Relaxed structures: I4/mcm W5Si3(110) on Fd-3m C(111)

2 cells of W5Si3(110) on 12 of C(111), with [001] along [10-1]; the film is strained by +2.2% and −3.6% in the plane and +0.9% along its normal. The learned potential PET-MAD placed the film on the substrate, for up to three pairs of terminations. DFT then relaxed up to 6 Å on each side of the interface, with the rest of the substrate held and the rest of the film rigid, and the same atoms of each slab alone.

The interface (168 C, 12 H, 24 Si and 40 W atoms), relaxed in r2SCAN+rVV10:
244
Lattice="-5.0329 0 0 0 -13.0759 0 0 0 43.2" pbc="T T F"
H -3.773 -12.35 7.434
H -1.257 -12.35 7.434
H -5.031 -10.171 7.434
H -2.515 -10.171 7.434
H -3.773 -7.991 7.434
H -1.257 -7.991 7.434
H -5.031 -5.812 7.434
H -2.515 -5.812 7.434
H -3.773 -3.632 7.434
H -1.257 -3.632 7.434
H -5.031 -1.453 7.434
H -2.515 -1.453 7.434
C -3.774 -12.35 8.534
C -1.258 -12.35 8.534
C -2.516 -10.171 8.534
C 0 -10.171 8.534
C -3.774 -7.991 8.534
C -1.258 -7.991 8.534
C -2.516 -5.812 8.534
C 0 -5.812 8.534
C -3.774 -3.633 8.534
C -1.258 -3.633 8.534
C -2.516 -1.453 8.534
C 0 -1.453 8.534
C -5.032 -11.624 9.018
C -2.516 -11.624 9.018
C -3.774 -9.444 9.018
C -1.258 -9.444 9.018
C -5.032 -7.265 9.018
C -2.516 -7.265 9.018
C -3.774 -5.086 9.018
C -1.258 -5.086 9.018
C -5.032 -2.906 9.018
C -2.516 -2.906 9.018
C -3.774 -0.727 9.018
C -1.258 -0.727 9.018
C -2.516 -11.623 10.56
C 0 -11.623 10.56
C -3.775 -9.444 10.56
C -1.258 -9.444 10.56
C -2.516 -7.265 10.56
C 0 -7.265 10.56
C -3.775 -5.085 10.56
C -1.258 -5.085 10.56
C -2.516 -2.906 10.56
C 0 -2.906 10.56
C -3.775 -0.727 10.56
C -1.258 -0.727 10.56
C -3.774 -10.897 11.073
C -1.258 -10.897 11.073
C -2.516 -8.718 11.073
C 0 -8.718 11.073
C -3.774 -6.538 11.073
C -1.258 -6.538 11.073
C -2.516 -4.359 11.073
C 0 -4.359 11.073
C -3.774 -2.18 11.073
C -1.258 -2.18 11.073
C -2.516 0 11.073
C 0 0 11.073
C -3.775 -10.897 12.611
C -1.258 -10.897 12.611
C -2.517 -8.717 12.611
C 0 -8.717 12.611
C -3.775 -6.538 12.611
C -1.258 -6.538 12.611
C -2.517 -4.359 12.611
C 0 -4.359 12.611
C -3.775 -2.179 12.611
C -1.258 -2.179 12.611
C -2.517 0 12.611
C 0 0 12.611
C -3.775 -12.349 13.124
C -1.258 -12.349 13.124
C -2.517 -10.17 13.124
C 0 -10.17 13.124
C -3.775 -7.991 13.124
C -1.258 -7.991 13.124
C -2.517 -5.812 13.124
C 0 -5.812 13.124
C -3.775 -3.632 13.124
C -1.258 -3.632 13.124
C -2.517 -1.453 13.124
C 0 -1.453 13.124
C -3.775 -12.349 14.665
C -1.258 -12.349 14.665
C -2.517 -10.17 14.665
C 0 -10.17 14.665
C -3.775 -7.991 14.665
C -1.258 -7.991 14.665
C -2.517 -5.812 14.665
C 0 -5.812 14.665
C -3.775 -3.632 14.665
C -1.258 -3.632 14.665
C -2.517 -1.453 14.665
C 0 -1.453 14.665
C -2.517 -11.623 15.179
C 0 -11.623 15.179
C -3.775 -9.444 15.179
C -1.258 -9.444 15.179
C -2.517 -7.264 15.179
C 0 -7.264 15.179
C -3.775 -5.085 15.179
C -1.258 -5.085 15.179
C -2.517 -2.906 15.179
C 0 -2.906 15.179
C -3.775 -0.726 15.179
C -1.258 -0.726 15.179
C -2.517 -11.623 16.72
C 0 -11.623 16.72
C -3.775 -9.444 16.72
C -1.258 -9.444 16.72
C -2.517 -7.264 16.72
C 0 -7.264 16.72
C -3.775 -5.085 16.72
C -1.258 -5.085 16.72
C -2.517 -2.906 16.72
C 0 -2.906 16.72
C -3.775 -0.726 16.72
C -1.258 -0.726 16.72
C -3.775 -10.897 17.233
C -1.258 -10.897 17.233
C -2.517 -8.717 17.233
C 0 -8.717 17.233
C -3.775 -6.538 17.233
C -1.258 -6.538 17.233
C -2.517 -4.359 17.233
C 0 -4.359 17.233
C -3.775 -2.179 17.233
C -1.258 -2.179 17.233
C -2.517 0 17.233
C 0 0 17.233
C -5.031 -13.074 18.793
C -2.515 -13.072 18.788
C -3.782 -10.898 18.773
C -1.269 -10.902 18.776
C -2.522 -8.715 18.772
C -0.009 -8.716 18.773
C -3.777 -6.534 18.788
C -1.259 -6.534 18.792
C -5.021 -4.363 18.775
C -2.509 -4.362 18.773
C -3.768 -2.177 18.772
C -1.249 -2.18 18.773
C -3.773 -12.352 19.296
C -1.262 -12.346 19.318
C -2.529 -10.171 19.272
C -0.017 -10.172 19.264
C -3.78 -7.992 19.267
C -1.268 -7.983 19.29
C -5.029 -5.806 19.318
C -2.518 -5.815 19.297
C -3.761 -3.634 19.273
C -1.241 -3.635 19.265
C -2.509 -1.455 19.267
C -5.023 -1.447 19.29
C -2.541 -10.17 20.815
C -0.037 -10.171 20.802
C -3.793 -7.978 20.823
C -3.749 -3.631 20.815
C -1.221 -3.634 20.802
C -2.498 -1.44 20.823
C -3.774 -12.348 20.881
C -1.265 -12.34 20.946
C -1.278 -7.98 20.859
C -5.026 -5.801 20.946
C -2.518 -5.81 20.882
C -5.012 -1.444 20.858
C -3.813 -9.461 21.308
C -1.299 -9.439 21.287
C -0.011 -7.269 21.347
C -4.993 -2.902 21.287
C -2.477 -2.923 21.308
C -1.246 -0.732 21.346
C -5.03 -11.604 21.351
C -2.548 -11.595 21.39
C -2.539 -7.259 21.36
C -3.743 -5.056 21.391
C -1.261 -5.067 21.351
C -3.753 -0.721 21.36
W -4.042 -8.064 23.145
W -2.248 -1.526 23.145
W -4.087 -10.764 23.172
Si -1.502 -9.408 23.182
W -2.205 -4.227 23.172
Si -4.791 -2.87 23.182
W -1.845 -11.675 24.11
W -1.817 -7.124 24.12
W -4.447 -5.137 24.111
W -4.473 -0.586 24.12
Si -4.373 -11.622 25.488
W -3.034 -9.399 25.532
W -0.536 -9.396 25.537
Si -4.351 -7.175 25.48
Si -1.921 -5.084 25.488
W -3.258 -2.859 25.531
W -0.723 -2.859 25.537
Si -1.939 -0.637 25.48
W -1.872 -11.707 26.904
W -1.862 -7.09 26.904
W -4.42 -5.169 26.903
W -4.431 -0.552 26.904
Si -1.828 -9.398 27.811
Si -4.463 -2.86 27.811
W -4.381 -10.726 27.876
W -4.374 -8.067 27.871
W -1.913 -4.188 27.877
W -1.918 -1.529 27.871
Si -3.146 -12.665 28.932
Si -0.63 -12.666 28.934
Si -3.146 -6.128 28.934
Si -0.63 -6.127 28.932
W -1.888 -10.71 29.958
W -1.887 -8.083 29.958
W -4.405 -4.173 29.958
W -4.403 -1.545 29.958
Si -4.404 -9.396 30.067
Si -1.888 -2.858 30.067
W -4.404 -11.71 30.966
W -4.403 -7.082 30.966
W -1.888 -5.172 30.966
W -1.886 -0.544 30.966
W -3.151 -9.395 32.324
W -0.624 -9.395 32.323
W -3.141 -2.857 32.323
W -0.634 -2.857 32.324
Si -1.888 -11.605 32.358
Si -1.888 -7.187 32.357
Si -4.404 -5.067 32.358
Si -4.404 -0.649 32.357
W -4.406 -11.671 33.751
W -4.407 -7.122 33.75
W -1.89 -5.133 33.751
W -1.891 -0.584 33.75
W -1.889 -10.727 34.698
W -1.895 -8.061 34.697
W -4.405 -4.189 34.698
W -4.412 -1.523 34.697
Si -4.408 -9.396 34.772
Si -1.891 -2.858 34.772
Si -3.154 -12.664 35.823
Si -0.636 -12.661 35.827
Si -3.153 -6.124 35.827
Si -0.637 -6.127 35.823

The slab of Fd-3m C(111) alone (168 C and 12 H atoms), relaxed in r2SCAN+rVV10:
180
Lattice="-5.0329 0 0 0 -13.0759 0 0 0 28" pbc="T T F"
H -3.773 -12.35 7.013
H -1.257 -12.35 7.013
H -5.031 -10.171 7.013
H -2.515 -10.171 7.013
H -3.773 -7.991 7.013
H -1.257 -7.991 7.013
H -5.031 -5.812 7.013
H -2.515 -5.812 7.013
H -3.773 -3.632 7.013
H -1.257 -3.632 7.013
H -5.031 -1.453 7.013
H -2.515 -1.453 7.013
C -3.774 -12.35 8.114
C -1.258 -12.35 8.114
C -2.516 -10.171 8.114
C 0 -10.171 8.114
C -3.774 -7.991 8.114
C -1.258 -7.991 8.114
C -2.516 -5.812 8.114
C 0 -5.812 8.114
C -3.774 -3.633 8.114
C -1.258 -3.633 8.114
C -2.516 -1.453 8.114
C 0 -1.453 8.114
C -5.032 -11.624 8.598
C -2.516 -11.624 8.598
C -3.774 -9.444 8.598
C -1.258 -9.444 8.598
C -5.032 -7.265 8.598
C -2.516 -7.265 8.598
C -3.774 -5.086 8.598
C -1.258 -5.086 8.598
C -5.032 -2.906 8.598
C -2.516 -2.906 8.598
C -3.774 -0.727 8.598
C -1.258 -0.727 8.598
C -2.516 -11.623 10.14
C 0 -11.623 10.14
C -3.775 -9.444 10.14
C -1.258 -9.444 10.14
C -2.516 -7.265 10.14
C 0 -7.265 10.14
C -3.775 -5.085 10.14
C -1.258 -5.085 10.14
C -2.516 -2.906 10.14
C 0 -2.906 10.14
C -3.775 -0.727 10.14
C -1.258 -0.727 10.14
C -3.774 -10.897 10.652
C -1.258 -10.897 10.652
C -2.516 -8.718 10.652
C 0 -8.718 10.652
C -3.774 -6.538 10.652
C -1.258 -6.538 10.652
C -2.516 -4.359 10.652
C 0 -4.359 10.652
C -3.774 -2.18 10.652
C -1.258 -2.18 10.652
C -2.516 0 10.652
C 0 0 10.652
C -3.775 -10.897 12.19
C -1.258 -10.897 12.19
C -2.517 -8.717 12.19
C 0 -8.717 12.19
C -3.775 -6.538 12.19
C -1.258 -6.538 12.19
C -2.517 -4.359 12.19
C 0 -4.359 12.19
C -3.775 -2.179 12.19
C -1.258 -2.179 12.19
C -2.517 0 12.19
C 0 0 12.19
C -3.775 -12.349 12.703
C -1.258 -12.349 12.703
C -2.517 -10.17 12.703
C 0 -10.17 12.703
C -3.775 -7.991 12.703
C -1.258 -7.991 12.703
C -2.517 -5.812 12.703
C 0 -5.812 12.703
C -3.775 -3.632 12.703
C -1.258 -3.632 12.703
C -2.517 -1.453 12.703
C 0 -1.453 12.703
C -3.775 -12.349 14.244
C -1.258 -12.349 14.244
C -2.517 -10.17 14.244
C 0 -10.17 14.244
C -3.775 -7.991 14.244
C -1.258 -7.991 14.244
C -2.517 -5.812 14.244
C 0 -5.812 14.244
C -3.775 -3.632 14.244
C -1.258 -3.632 14.244
C -2.517 -1.453 14.244
C 0 -1.453 14.244
C -2.517 -11.623 14.758
C 0 -11.623 14.758
C -3.775 -9.444 14.758
C -1.258 -9.444 14.758
C -2.517 -7.264 14.758
C 0 -7.264 14.758
C -3.775 -5.085 14.758
C -1.258 -5.085 14.758
C -2.517 -2.906 14.758
C 0 -2.906 14.758
C -3.775 -0.726 14.758
C -1.258 -0.726 14.758
C -2.517 -11.623 16.299
C 0 -11.623 16.299
C -3.775 -9.444 16.299
C -1.258 -9.444 16.299
C -2.517 -7.264 16.299
C 0 -7.264 16.299
C -3.775 -5.085 16.299
C -1.258 -5.085 16.299
C -2.517 -2.906 16.299
C 0 -2.906 16.299
C -3.775 -0.726 16.299
C -1.258 -0.726 16.299
C -3.775 -10.897 16.813
C -1.258 -10.897 16.813
C -2.517 -8.717 16.813
C 0 -8.717 16.813
C -3.775 -6.538 16.813
C -1.258 -6.538 16.813
C -2.517 -4.359 16.813
C 0 -4.359 16.813
C -3.775 -2.179 16.813
C -1.258 -2.179 16.813
C -2.517 0 16.813
C 0 0 16.813
C -3.781 -10.899 18.37
C -1.265 -10.896 18.37
C -2.524 -8.717 18.369
C -0.007 -8.719 18.37
C -3.781 -6.539 18.37
C -1.266 -6.537 18.37
C -2.522 -4.358 18.37
C -0.005 -4.361 18.37
C -3.778 -2.181 18.37
C -1.263 -2.181 18.37
C -2.521 -0.001 18.369
C -0.007 -0.004 18.371
C -2.524 -10.17 18.849
C -3.781 -12.353 18.851
C -1.264 -12.35 18.853
C -0.005 -10.171 18.852
C -3.783 -7.992 18.852
C -1.265 -7.991 18.853
C -2.524 -5.811 18.853
C -0.006 -5.813 18.855
C -3.781 -3.633 18.852
C -1.263 -3.633 18.854
C -2.521 -1.455 18.851
C -0.004 -1.457 18.853
C -3.757 -12.339 20.55
C -1.239 -12.341 20.547
C -5.013 -10.159 20.547
C -2.497 -10.16 20.538
C -3.756 -7.979 20.545
C -1.238 -7.979 20.545
C -5.012 -5.8 20.547
C -2.495 -5.801 20.544
C -3.756 -3.622 20.544
C -1.238 -3.622 20.543
C -5.014 -1.442 20.548
C -2.498 -1.443 20.541
C -5.016 -11.611 20.812
C -2.497 -11.612 20.807
C -3.755 -9.433 20.808
C -1.239 -9.432 20.808
C -5.013 -7.252 20.815
C -2.496 -7.253 20.81
C -3.753 -5.074 20.81
C -1.238 -5.074 20.81
C -5.013 -2.895 20.811
C -2.497 -2.896 20.808
C -3.756 -0.716 20.812
C -1.24 -0.716 20.813

The strained slab of I4/mcm W5Si3(110) alone (24 Si and 40 W atoms), relaxed in r2SCAN+rVV10:
64
Lattice="-5.0329 0 0 0 -13.0759 0 0 0 25.92" pbc="T T F"
Si -1.886 -9.418 6.547
Si -4.402 -2.88 6.547
W -4.402 -10.714 6.832
W -4.402 -8.122 6.831
W -1.885 -4.176 6.832
W -1.886 -1.584 6.831
W -1.886 -11.774 7.573
W -1.885 -7.063 7.574
W -4.403 -5.236 7.573
W -4.402 -0.525 7.574
W -3.125 -9.419 9.018
W -0.646 -9.418 9.018
W -3.162 -2.88 9.018
W -0.609 -2.881 9.018
Si -4.403 -11.635 9.059
Si -4.4 -7.202 9.059
Si -1.887 -5.097 9.059
Si -1.884 -0.664 9.059
W -1.885 -11.722 10.394
W -1.886 -7.115 10.394
W -4.402 -5.184 10.394
W -4.402 -0.577 10.394
Si -1.886 -9.419 11.319
Si -4.402 -2.881 11.319
W -4.403 -10.739 11.413
W -4.402 -8.098 11.412
W -1.886 -4.201 11.413
W -1.886 -1.56 11.412
Si -3.144 -12.687 12.445
Si -0.628 -12.688 12.448
Si -3.144 -6.15 12.448
Si -0.627 -6.149 12.445
W -1.886 -10.733 13.472
W -1.885 -8.105 13.471
W -4.403 -4.195 13.472
W -4.401 -1.567 13.471
Si -4.402 -9.418 13.58
Si -1.886 -2.88 13.58
W -4.402 -11.732 14.479
W -4.401 -7.104 14.479
W -1.886 -5.194 14.479
W -1.884 -0.566 14.479
W -3.149 -9.418 15.837
W -0.622 -9.418 15.836
W -3.139 -2.88 15.836
W -0.632 -2.88 15.837
Si -1.886 -11.627 15.871
Si -1.886 -7.209 15.87
Si -4.402 -5.089 15.871
Si -4.402 -0.671 15.87
W -4.404 -11.693 17.264
W -4.405 -7.144 17.264
W -1.888 -5.155 17.264
W -1.889 -0.606 17.264
W -1.887 -10.749 18.212
W -1.893 -8.084 18.21
W -4.403 -4.211 18.212
W -4.41 -1.546 18.21
Si -4.406 -9.419 18.285
Si -1.889 -2.881 18.285
Si -3.152 -12.687 19.336
Si -0.634 -12.684 19.34
Si -3.151 -6.146 19.34
Si -0.635 -6.149 19.336

The strained slab of I4/mcm W5Si3(110) alone (24 Si and 40 W atoms), relaxed in r2SCAN+rVV10:
64
Lattice="-5.0329 0 0 0 -13.0759 0 0 0 26.88" pbc="T T F"
Si -4.347 -8.225 6.667
Si -1.83 -1.686 6.667
Si -3.087 -11.493 7.579
Si -0.57 -4.956 7.579
W -0.576 -12.851 7.767
W -0.567 -10.136 7.766
W -3.093 -6.313 7.767
W -3.083 -3.598 7.766
W -2.972 -9.157 8.59
W -0.689 -7.293 8.59
W -0.455 -2.618 8.59
W -3.205 -0.755 8.591
W -4.329 -11.494 10.012
W -1.847 -11.493 10.012
W -4.364 -4.955 10.012
W -1.812 -4.956 10.012
Si -0.533 -9.29 10.051
Si -3.126 -7.159 10.051
Si -3.051 -2.752 10.051
Si -0.611 -0.622 10.051
W -3.089 -9.193 11.393
W -0.571 -7.257 11.393
W -0.572 -2.655 11.393
W -3.087 -0.719 11.393
Si -3.088 -11.494 12.31
Si -0.572 -4.956 12.31
W -0.572 -12.807 12.413
W -0.571 -10.18 12.413
W -3.089 -6.269 12.413
W -3.088 -3.642 12.413
Si -4.347 -8.225 13.44
Si -1.83 -8.224 13.437
Si -4.346 -1.686 13.437
Si -1.83 -1.687 13.44
W -3.089 -12.808 14.464
W -3.087 -10.18 14.463
W -0.572 -6.27 14.464
W -0.571 -3.642 14.463
Si -0.572 -11.493 14.572
Si -3.088 -4.955 14.572
W -0.573 -9.184 15.474
W -3.084 -7.264 15.475
W -3.09 -2.646 15.474
W -0.568 -0.726 15.475
W -4.358 -11.501 16.841
W -1.818 -11.484 16.84
Si -3.064 -9.282 16.836
Si -0.594 -7.166 16.837
W -1.841 -4.963 16.841
W -4.334 -4.946 16.84
Si -0.547 -2.744 16.836
Si -3.11 -0.628 16.837
W -0.467 -9.185 18.274
W -3.187 -7.261 18.27
W -2.984 -2.648 18.274
W -0.671 -0.723 18.27
W -3.098 -12.831 19.138
W -3.069 -10.151 19.138
W -0.581 -6.293 19.138
W -0.553 -3.613 19.138
Si -0.567 -11.493 19.277
Si -3.084 -4.955 19.277
Si -1.828 -8.222 20.22
Si -4.344 -1.684 20.22
